Relaxed structures from a DFT study of these cases:
- the reaction O-H* + Ti(NMe2)4 → O-Ti(NMe2)3* + HNMe2 (Ti(NMe2)4 = tetrakis(dimethylamido)titanium) on amorphous SiO2 with 4.1 OH per nm²
- tetrakis(dimethylamido)titanium adsorbed on amorphous SiO2 with 4.1 OH per nm²

They can include metastable forms and reference structures, such as a clean host or a free molecule. Learned potentials proposed many of the starting structures, and made any amorphous part.

A slab (C6H29N3O60Si29Ti), relaxed in r2SCAN+rVV10 with the first 34 atoms held:
128
Lattice="12.0481 0 0 -0.1842 12.0409 0 0 0 32.5" pbc="T T F"
H 6.495 8.504 6
H 1.397 2.37 6.221
H 5.891 4.253 6.189
H 11.44 11.547 6.236
O 0.269 11.59 6.618
O 0.771 2.226 6.933
O 8.161 3.645 7.092
H 10.634 4.226 7.212
Si 6.606 3.958 7.436
Si 6.571 8.685 7.449
Si 0.771 0.764 7.654
O 7.192 10.182 7.744
H 2.94 4.14 7.884
Si 9.444 3.98 8.027
O 5.941 2.668 8.148
O 7.549 7.546 8.092
O 5.076 8.57 8.086
O 2.237 0.405 8.21
O 6.488 5.182 8.481
O 9.145 0.083 8.704
O 11.695 0.874 8.784
O 9.067 5.368 8.81
O 3.884 10.753 8.875
O 9.703 2.679 8.951
Si 7.654 6.183 8.968
Si 7.948 10.878 9
Si 3.326 0.06 9.346
Si 10.2 1.178 9.301
Si 4.285 9.267 9.312
O 8.806 9.659 9.647
O 2.968 8.441 9.835
O 6.863 11.426 10.101
O 5.329 9.28 10.562
O 2.308 11.819 10.685
Si 3.024 4.292 9.324
O 3.04 5.888 9.452
O 4.472 1.162 9.661
Si 5.364 2.512 9.66
O 4.387 3.742 9.993
O 1.813 3.574 10.127
O 7.347 6.414 10.547
Si 2.859 7.016 10.561
O 6.549 2.628 10.767
O 10.378 1.111 10.901
O 1.408 6.77 11.241
Si 9.165 9.485 11.226
O 10.638 10.046 11.498
O 11.76 3.291 11.559
O 4.127 7.036 11.586
O 9.066 3.208 11.73
Si 1.329 3.305 11.652
O 9.014 7.969 11.718
Si 7.094 11.519 11.708
Si 10.471 2.389 11.899
Si 7.64 2.45 11.947
Si 4.98 8.392 11.918
O 8.004 0.879 11.987
Si 7.694 7.061 11.99
Si 1.991 0.278 12.13
O 8.118 10.349 12.113
O 1.965 1.91 12.213
O 0.307 11.804 12.355
O 6.412 7.946 12.508
O 1.775 4.563 12.602
Si 1.193 6.089 12.701
O 5.841 11.456 12.739
Si 11.405 10.593 12.804
O 4.031 9.26 12.896
O 8.031 6.034 13.185
O 11.727 6.044 13.279
O 0.195 9.323 13.342
O 2.72 11.593 13.253
O 10.699 1.873 13.408
O 7.135 2.79 13.443
O 1.935 7.167 13.683
O 10.374 11.245 13.896
Si 3.338 10.268 13.959
Si 1.099 8.418 14.339
Si 5.874 11.431 14.394
Si 10.285 0.721 14.454
H 4.382 3.684 14.592
O 8.705 0.904 14.745
H 4.552 5.442 14.739
H 7.948 10.627 14.661
Si 7.423 1.925 14.806
Si 8.328 6.431 14.76
Si 11.439 6.231 14.897
H 7.479 8.575 14.876
O 2.234 9.465 14.852
O 7.04 10.43 14.918
O 4.498 10.797 14.945
O 6.182 0.89 14.979
O 8.276 8.036 14.957
O 9.87 6.064 15.125
C 4.128 4.552 15.218
H 3.036 4.666 15.214
O 0.044 7.683 15.342
O 7.352 5.6 15.723
O 11.195 0.998 15.766
H 7.552 3.909 15.811
H 11.912 4.23 15.788
O 0.213 5.125 15.755
O 7.605 2.946 16.02
H 11.263 0.312 16.431
N 4.629 4.399 16.573
H 4.38 2.312 16.687
H 3.426 8.56 16.736
H 3.039 6.831 16.895
H 5.801 9.261 16.883
Ti 5.937 5.661 17.042
C 4.117 3.226 17.238
N 5.051 7.311 17.208
H 3.021 3.266 17.312
C 3.648 7.644 17.292
H 6.976 8.109 17.523
C 5.924 8.414 17.566
H 4.529 3.156 18.245
H 7.625 3.626 18.16
H 3.347 7.816 18.337
H 5.722 8.77 18.587
N 6.49 5.279 18.815
C 7.392 4.173 19.074
H 8.335 4.524 19.516
H 6.941 3.462 19.781
H 5.444 6.791 19.821
C 6.149 5.987 20.028
H 7.041 6.418 20.507
H 5.687 5.307 20.758

A slab (C8H36N4O60Si29Ti), relaxed in r2SCAN+rVV10 with the first 34 atoms held:
138
Lattice="12.0481 0 0 -0.1842 12.0409 0 0 0 32.5" pbc="T T F"
H 6.495 8.504 6
H 1.397 2.37 6.221
H 5.891 4.253 6.189
H 11.44 11.547 6.236
O 0.269 11.59 6.618
O 0.771 2.226 6.933
O 8.161 3.645 7.092
H 10.634 4.226 7.212
Si 6.606 3.958 7.436
Si 6.571 8.685 7.449
Si 0.771 0.764 7.654
O 7.192 10.182 7.744
H 2.94 4.14 7.884
Si 9.444 3.98 8.027
O 5.941 2.668 8.148
O 7.549 7.546 8.092
O 5.076 8.57 8.086
O 2.237 0.405 8.21
O 6.488 5.182 8.481
O 9.145 0.083 8.704
O 11.695 0.874 8.784
O 9.067 5.368 8.81
O 3.884 10.753 8.875
O 9.703 2.679 8.951
Si 7.654 6.183 8.968
Si 7.948 10.878 9
Si 3.326 0.06 9.346
Si 10.2 1.178 9.301
Si 4.285 9.267 9.312
O 8.806 9.659 9.647
O 2.968 8.441 9.835
O 6.863 11.426 10.101
O 5.329 9.28 10.562
O 2.308 11.819 10.685
Si 3.019 4.297 9.327
O 3.043 5.894 9.444
O 4.472 1.161 9.661
Si 5.364 2.513 9.666
O 4.381 3.74 9.994
O 1.804 3.604 10.148
O 7.317 6.415 10.536
Si 2.858 7.014 10.561
O 6.534 2.621 10.795
O 10.351 1.101 10.902
O 1.413 6.764 11.246
Si 9.186 9.471 11.22
O 11.729 3.281 11.548
O 10.665 10.006 11.519
O 4.137 7.028 11.575
Si 1.295 3.318 11.661
O 8.994 7.956 11.708
Si 7.105 11.498 11.705
O 9.04 3.187 11.779
Si 10.451 2.37 11.915
Si 4.97 8.396 11.909
O 7.972 0.866 12.03
Si 7.608 2.438 11.996
Si 7.661 7.067 11.971
Si 1.997 0.279 12.134
O 8.161 10.355 12.109
O 1.944 1.915 12.205
O 0.322 11.788 12.375
O 6.408 7.98 12.501
O 1.704 4.571 12.64
Si 1.17 6.123 12.725
O 5.861 11.357 12.734
Si 11.417 10.577 12.828
O 3.99 9.258 12.858
O 7.95 6.027 13.164
O 11.719 6.174 13.304
O 2.751 11.616 13.264
O 10.72 1.828 13.404
O 0.226 9.327 13.378
O 7.087 2.766 13.493
O 1.981 7.185 13.673
H 4.167 5.663 13.91
O 10.37 11.234 13.906
Si 3.362 10.271 13.952
H 4.28 3.941 14.326
Si 1.16 8.433 14.361
Si 5.941 11.307 14.384
Si 10.275 0.704 14.473
H 7.991 10.402 14.502
H 3.051 1.954 14.593
C 4.497 4.95 14.674
Si 8.346 6.408 14.716
O 9.754 7.217 14.683
O 8.719 0.983 14.792
H 5.583 5.047 14.777
Si 7.357 1.892 14.861
Si 11.219 6.513 14.861
O 2.286 9.479 14.879
O 7.11 10.289 14.879
O 4.555 10.705 14.94
O 6.201 0.762 14.972
H 1.99 3.316 14.979
H 7.063 8.214 15.154
H 1.43 1.663 15.273
C 2.31 2.319 15.312
O 7.186 7.291 15.418
O 0.187 7.711 15.428
O 8.573 5.051 15.582
H 3.569 7.291 15.74
O 11.168 0.837 15.825
H 9.567 4.954 15.775
O 11.163 5.236 15.78
N 3.846 5.208 15.942
H 7.707 3.728 16.02
O 7.296 2.837 16.146
H 11.036 1.654 16.313
C 4.041 6.571 16.416
H 4.055 0.645 16.481
H 5.106 6.815 16.485
N 2.871 2.367 16.653
H 0.39 4.897 16.744
C 3.294 1.075 17.14
H 2.448 0.374 17.178
Ti 2.992 4.139 17.214
H 3.598 6.706 17.412
N 0.966 4.763 17.626
H 1.305 6.844 17.663
H 0.345 2.77 17.94
H 3.723 1.164 18.138
H 5.556 5.48 18.343
C 0.88 6.074 18.304
C 0.2 3.755 18.386
H 11.185 4.012 18.372
H 11.881 6.334 18.486
N 3.964 4.206 18.831
C 5.195 4.881 19.178
H 1.418 6.041 19.253
H 0.539 3.722 19.422
H 5.976 4.151 19.428
H 2.609 2.773 19.572
C 3.488 3.342 19.892
H 5.061 5.538 20.049
H 4.257 2.616 20.188
H 3.208 3.915 20.787
